Relaxed surfaces of MnTiN2 (Pna21)

Miller indices refer to the conventional cell with roughly a = 5.7 Å, b = 6.8 Å, c = 5.3 Å. A slab's termination, or an adsorbate's site, needn't be the most stable one. Unless it was free, the lattice is the bulk crystal's, which may come from another functional.

A (001) slab (16 Mn, 32 N and 16 Ti atoms), relaxed in r2SCAN with the first 32 atoms held:
64
Lattice="5.6813 0 0 0 6.6148 0 0 0 33.5844" pbc="T T F"
N 0.321 4.053 12.552
N 3.161 5.869 12.552
N 0.439 0.907 12.652
N 3.279 2.4 12.652
Ti 2.289 0.839 13.211
Ti 5.129 2.469 13.211
Mn 2.272 4.141 13.233
Mn 5.113 5.782 13.233
N 2.344 0.738 15.139
N 5.185 2.57 15.139
N 2.223 4.214 15.297
N 5.063 5.709 15.297
Mn 0.388 0.832 15.765
Mn 3.228 2.475 15.765
Ti 0.367 4.14 15.831
Ti 3.207 5.782 15.831
N 0.287 4.053 17.753
N 3.128 5.869 17.753
N 0.405 0.907 17.854
N 3.246 2.4 17.854
Ti 2.255 0.839 18.412
Ti 5.096 2.469 18.412
Mn 2.239 4.141 18.435
Mn 5.079 5.782 18.435
N 2.311 0.738 20.34
N 5.151 2.57 20.34
N 2.189 4.214 20.498
N 5.03 5.709 20.498
Mn 0.354 0.832 20.967
Mn 3.195 2.475 20.967
Ti 0.333 4.14 21.033
Ti 3.174 5.782 21.033
N 0.4 4.015 8.242
N 3.238 5.906 8.242
Mn 2.311 4.223 8.294
Mn 5.151 5.698 8.293
N 0.349 0.826 8.354
N 3.19 2.481 8.352
Ti 2.257 0.835 8.455
Ti 5.098 2.472 8.455
N 2.267 0.814 10.397
N 5.107 2.493 10.396
N 2.318 4.177 10.416
N 5.159 5.745 10.416
Mn 0.363 0.835 10.63
Mn 3.204 2.472 10.63
Ti 0.431 4.132 10.627
Ti 3.272 5.79 10.627
N 0.272 0.866 22.977
N 3.114 2.441 22.976
N 0.32 4.03 23.102
N 3.157 5.893 23.102
Ti 2.13 0.886 23.381
Ti 4.971 2.423 23.381
Mn 2.274 4.168 23.356
Mn 5.112 5.753 23.355
Ti 0.362 4.143 25.236
Ti 3.201 5.78 25.236
N 2.2 0.792 25.343
N 5.042 2.515 25.343
Mn 0.27 0.818 25.589
Mn 3.113 2.487 25.591
N 2.22 4.203 25.551
N 5.059 5.718 25.551

A (010) slab (16 Mn, 32 N and 16 Ti atoms), relaxed in r2SCAN:
64
Lattice="5.6813 0 0 0.067 10.4032 0 0 0 26.4345" pbc="T T F"
N 5.085 0.509 7.412
N 5.119 5.711 7.412
N 3.294 3.295 7.537
Ti 3.406 5.17 7.467
N 3.328 8.496 7.537
Ti 3.44 10.372 7.467
Mn 5.106 2.452 7.654
Mn 5.139 7.654 7.654
Mn 0.473 0.073 9.048
N 2.434 0.695 8.965
Mn 0.506 5.275 9.048
N 2.468 5.897 8.965
Ti 2.387 2.63 9.077
Ti 2.42 7.832 9.077
N 0.536 3.195 9.182
N 0.57 8.396 9.182
N 3.392 3.169 10.647
N 3.426 8.371 10.647
Mn 3.343 0.064 10.706
Mn 3.376 5.266 10.706
N 5.302 0.693 10.836
Ti 5.241 2.62 10.755
N 5.336 5.894 10.836
Ti 5.275 7.821 10.755
N 0.442 3.282 12.327
N 0.475 8.484 12.327
Ti 0.491 0.004 12.401
Mn 2.39 2.597 12.387
Ti 0.524 5.206 12.401
Mn 2.424 7.798 12.387
N 2.349 0.533 12.457
N 2.383 5.735 12.457
Ti 3.331 0.004 14.033
N 5.19 0.533 13.977
Mn 5.231 2.597 14.048
Ti 3.365 5.206 14.033
N 5.224 5.735 13.977
Mn 5.264 7.798 14.048
N 3.283 3.283 14.108
N 3.316 8.484 14.108
N 2.462 0.693 15.599
N 2.495 5.894 15.599
Mn 0.502 0.064 15.728
Ti 2.401 2.62 15.679
Mn 0.536 5.266 15.729
Ti 2.434 7.821 15.679
N 0.551 3.169 15.788
N 0.585 8.37 15.788
N 3.377 3.194 17.253
N 3.41 8.396 17.253
Mn 3.314 0.073 17.387
Ti 5.228 2.63 17.357
Mn 3.347 5.275 17.387
Ti 5.261 7.832 17.358
N 5.275 0.695 17.47
N 5.308 5.897 17.47
Mn 2.265 2.452 18.781
Mn 2.299 7.654 18.781
N 0.453 3.295 18.897
N 0.487 8.497 18.898
N 2.245 0.509 19.023
Ti 0.565 5.17 18.968
N 2.278 5.711 19.022
Ti 0.599 10.372 18.968

A (001) slab (16 Mn, 32 N and 16 Ti atoms, net moment 0.6 μB), relaxed in r2SCAN with the first 32 atoms held:
64
Lattice="5.6813 0 0 0 6.6148 0 0 0 33.6008" pbc="T T F"
N 2.344 0.738 12.552
N 5.185 2.57 12.552
N 2.223 4.214 12.71
N 5.063 5.709 12.71
Mn 0.388 0.832 13.178
Mn 3.228 2.475 13.178
Ti 0.367 4.14 13.244
Ti 3.207 5.782 13.244
N 0.287 4.053 15.166
N 3.128 5.869 15.166
N 0.405 0.907 15.266
N 3.246 2.4 15.266
Ti 2.255 0.839 15.825
Ti 5.096 2.469 15.825
Mn 2.239 4.141 15.848
Mn 5.079 5.782 15.848
N 2.311 0.738 17.753
N 5.151 2.57 17.753
N 2.189 4.214 17.911
N 5.03 5.709 17.911
Mn 0.354 0.832 18.379
Mn 3.195 2.475 18.379
Ti 0.333 4.14 18.446
Ti 3.174 5.782 18.446
N 0.254 4.053 20.368
N 3.094 5.869 20.368
N 0.372 0.907 20.468
N 3.213 2.4 20.468
Ti 2.222 0.839 21.027
Ti 5.062 2.469 21.027
Mn 2.205 4.141 21.049
Mn 5.046 5.782 21.049
N 2.334 4.098 7.85
N 5.066 2.591 8.149
N 2.353 0.752 8.185
Mn 0.374 0.884 8.209
Mn 3.201 2.414 8.288
Ti 0.463 4.098 8.347
Ti 3.237 5.708 8.341
N 5.157 5.737 8.363
N 3.242 2.37 10.189
N 0.454 4.082 10.281
N 3.192 5.718 10.279
N 0.382 0.843 10.376
Ti 2.262 0.752 10.593
Ti 5.144 2.463 10.611
Mn 5.115 5.711 10.552
Mn 2.348 4.025 10.769
N 2.246 4.178 23.03
N 5.078 5.733 23.033
N 2.183 0.711 23.093
N 5.043 2.606 23.095
Mn 0.223 0.868 23.236
Mn 3.087 2.43 23.231
Ti 0.392 4.19 23.434
Ti 3.223 5.737 23.425
Ti 2.093 0.864 25.206
Ti 4.942 2.443 25.212
N 0.279 4.069 25.384
N 3.105 5.854 25.38
N 0.235 0.867 25.521
N 3.082 2.431 25.516
Mn 5.029 5.745 25.745
Mn 2.207 4.166 25.753

A (110) slab (24 Mn, 48 N and 24 Ti atoms), relaxed in r2SCAN with the first 32 atoms held:
96
Lattice="8.7196 0 0 0.0436 10.4033 0 0 0 26.9162" pbc="T T F"
N 4.658 1.998 11.66
Mn 4.749 5.111 11.685
N 4.68 7.2 11.66
Mn 4.771 10.312 11.685
Mn 6.635 2.577 12.032
Mn 6.657 7.779 12.032
N 6.723 4.641 12.052
N 6.744 9.842 12.052
N 1.675 1.992 12.842
Mn 1.651 5.106 12.769
N 1.697 7.194 12.842
Mn 1.673 10.307 12.769
Ti 3.505 2.549 13.11
Ti 3.527 7.751 13.11
N 3.546 4.477 13.228
N 3.568 9.679 13.228
N 7.367 1.887 13.83
Ti 7.271 5.167 13.824
N 7.388 7.089 13.83
Ti 7.293 10.368 13.824
Ti 0.418 2.544 14.203
N 0.305 4.472 14.189
Ti 0.44 7.746 14.203
N 0.327 9.674 14.189
N 4.139 1.882 14.802
N 4.16 7.084 14.802
Ti 4.175 5.161 14.909
Ti 4.196 10.363 14.909
N 6.006 4.625 15.181
N 6.028 9.827 15.181
Mn 6.029 2.562 15.256
Mn 6.051 7.763 15.256
N 8.357 1.95 7.437
N 8.378 7.16 7.435
Mn 8.56 0.067 7.578
Mn 8.584 5.277 7.58
Mn 1.347 2.604 7.936
N 1.566 4.45 7.882
Mn 1.372 7.801 7.936
N 1.589 9.645 7.883
N 5.394 1.976 8.609
N 5.416 7.177 8.609
Mn 5.4 0.021 8.687
Mn 5.424 5.222 8.687
Ti 7.186 2.575 8.771
Ti 7.207 7.778 8.771
N 7.282 4.539 8.868
N 7.301 9.742 8.87
N 2.335 1.873 9.47
Ti 2.254 5.128 9.492
N 2.357 7.075 9.472
Ti 2.276 10.329 9.491
Ti 4.119 2.536 9.867
N 4.025 4.467 9.871
Ti 4.141 7.738 9.868
N 4.046 9.669 9.872
N 7.847 1.911 10.508
N 7.869 7.112 10.506
Ti 7.872 0.001 10.62
Ti 7.894 5.201 10.62
Mn 1.014 2.574 10.944
N 0.993 4.645 10.894
Mn 1.035 7.776 10.945
N 1.014 9.847 10.893
N 0.976 1.982 15.968
Mn 1.06 5.086 16.002
N 0.998 7.183 15.968
Mn 1.082 10.289 16.002
Mn 2.972 2.555 16.359
N 3.033 4.623 16.372
Mn 2.994 7.756 16.359
N 3.055 9.825 16.372
N 6.707 1.942 17.119
Mn 6.648 5.066 17.087
N 6.729 7.143 17.119
Mn 6.67 10.268 17.087
Ti 8.516 2.492 17.415
Ti 8.538 7.694 17.414
N 8.548 4.432 17.545
N 8.569 9.634 17.545
N 3.658 1.834 18.194
Ti 3.576 5.103 18.184
N 3.68 7.035 18.194
Ti 3.597 10.305 18.184
Ti 5.41 2.58 18.381
Ti 5.431 7.782 18.381
N 5.315 4.44 18.484
N 5.337 9.642 18.484
N 0.428 1.776 19.08
N 0.449 6.978 19.08
Ti 0.491 5.126 19.169
Ti 0.513 10.326 19.169
Mn 2.217 2.561 19.321
Mn 2.238 7.763 19.321
N 2.21 4.528 19.433
N 2.232 9.73 19.432

A (100) slab (16 Mn, 32 N and 16 Ti atoms), relaxed in r2SCAN with the first 32 atoms held:
64
Lattice="6.6148 0 0 0 10.4034 0 0 0 24.2615" pbc="T T F"
Ti 0.839 2.546 10.243
Mn 4.141 2.569 10.227
N 4.214 4.632 10.191
Ti 0.839 7.748 10.243
Mn 4.141 7.77 10.227
N 4.214 9.834 10.191
N 0.738 4.474 10.311
N 0.738 9.675 10.311
N 5.869 1.881 11.112
N 5.869 7.083 11.112
N 2.4 1.981 11.23
Mn 2.475 5.094 11.199
Ti 5.782 5.16 11.179
N 2.4 7.183 11.23
Mn 2.475 10.296 11.199
Ti 5.782 10.362 11.179
N 5.709 4.614 13.031
N 5.709 9.816 13.031
Ti 2.469 2.528 13.084
Mn 5.782 2.55 13.067
Ti 2.469 7.729 13.084
Mn 5.782 7.752 13.067
N 2.57 4.455 13.152
N 2.57 9.657 13.152
N 4.053 1.863 13.952
Mn 0.832 5.076 14.04
Ti 4.14 5.142 14.019
N 4.053 7.065 13.952
Mn 0.832 10.278 14.04
Ti 4.14 10.344 14.019
N 0.907 1.963 14.071
N 0.907 7.164 14.071
Ti 2.445 2.616 7.47
N 2.519 4.427 7.468
N 5.676 4.662 7.46
Ti 2.445 7.817 7.47
N 2.519 9.629 7.468
N 5.676 9.864 7.46
Mn 5.77 2.759 7.695
Mn 5.77 7.961 7.695
N 4.021 1.936 8.227
N 4.021 7.137 8.227
Mn 0.788 5.084 8.299
Ti 4.127 5.156 8.293
Mn 0.788 10.286 8.299
Ti 4.127 10.358 8.293
N 0.9 1.969 8.37
N 0.9 7.171 8.37
N 4.205 4.559 15.889
N 4.205 9.761 15.889
Ti 0.835 2.459 15.973
Mn 4.081 2.506 15.964
N 0.682 4.446 16.036
Ti 0.835 7.661 15.973
Mn 4.081 7.707 15.964
N 0.682 9.648 16.036
Mn 2.434 5.146 16.621
Mn 2.434 10.348 16.621
N 5.808 1.76 16.773
N 2.365 1.878 16.794
Ti 5.747 5.156 16.813
N 5.808 6.961 16.773
N 2.365 7.079 16.794
Ti 5.747 10.358 16.813
